Relaxed surfaces of Pd2B (Pnnm)

Miller indices refer to the conventional cell with roughly a = 4.7 Å, b = 5.1 Å, c = 3.1 Å. A slab's termination, or an adsorbate's site, needn't be the most stable one. Unless it was free, the lattice is the bulk crystal's, which may come from another functional.

A (110) slab with N added as an adsorbate (B12NPd24), relaxed in RPBE with the first 24 atoms held:
37
Lattice="6.3602 0 0 0 7.0726 0 0 0 24.1515" pbc="T T F"
Pd 0 6.607 5.987
Pd 3.18 6.607 5.987
Pd 1.59 1.864 7.012
Pd 4.77 1.864 7.012
B 0 3.236 7.271
B 3.18 3.236 7.271
B 1.59 6.767 7.305
B 4.77 6.767 7.305
Pd 1.59 4.6 7.553
Pd 4.77 4.6 7.553
Pd 0 6.998 8.746
Pd 3.18 6.998 8.746
Pd 0 2.81 9.412
Pd 3.18 2.81 9.412
Pd 1.59 5.154 10.486
Pd 4.77 5.154 10.486
B 1.59 3.016 10.826
B 4.77 3.016 10.826
B 0 6.552 10.826
B 3.18 6.552 10.826
Pd 1.59 0.878 11.166
Pd 4.77 0.878 11.166
Pd 0 3.223 12.24
Pd 3.18 3.223 12.24
Pd 3.18 6.03 12.913
Pd 0 6.112 12.909
Pd 1.686 1.531 14.056
Pd 4.674 1.532 14.056
B 1.625 6.434 14.332
B 4.735 6.434 14.332
B 3.18 3.017 14.368
Pd 1.561 4.314 14.736
Pd 4.799 4.314 14.736
B 0 2.124 15.31
Pd 0 6.976 15.567
Pd 3.18 6.651 15.677
N 0 3.372 15.854

A (110) slab with N added as an adsorbate (B12NPd24), relaxed in RPBE with the first 24 atoms held:
37
Lattice="6.3602 0 0 0 7.0726 0 0 0 24.1515" pbc="T T F"
Pd 0 6.607 5.987
Pd 3.18 6.607 5.987
Pd 1.59 1.864 7.012
Pd 4.77 1.864 7.012
B 0 3.236 7.271
B 3.18 3.236 7.271
B 1.59 6.767 7.305
B 4.77 6.767 7.305
Pd 1.59 4.6 7.553
Pd 4.77 4.6 7.553
Pd 0 6.998 8.746
Pd 3.18 6.998 8.746
Pd 0 2.81 9.412
Pd 3.18 2.81 9.412
Pd 1.59 5.154 10.486
Pd 4.77 5.154 10.486
B 1.59 3.016 10.826
B 4.77 3.016 10.826
B 0 6.552 10.826
B 3.18 6.552 10.826
Pd 1.59 0.878 11.166
Pd 4.77 0.878 11.166
Pd 0 3.223 12.24
Pd 3.18 3.223 12.24
Pd 0 6.133 12.906
Pd 3.18 6.141 12.913
Pd 1.684 1.522 14.081
Pd 4.676 1.522 14.081
B 3.18 2.976 14.344
B 1.599 6.42 14.334
B 4.761 6.42 14.334
Pd 1.533 4.274 14.61
Pd 4.827 4.274 14.61
B 0 2.749 15.151
Pd 0 6.901 15.597
Pd 3.18 6.483 15.672
N 0 1.804 16.129
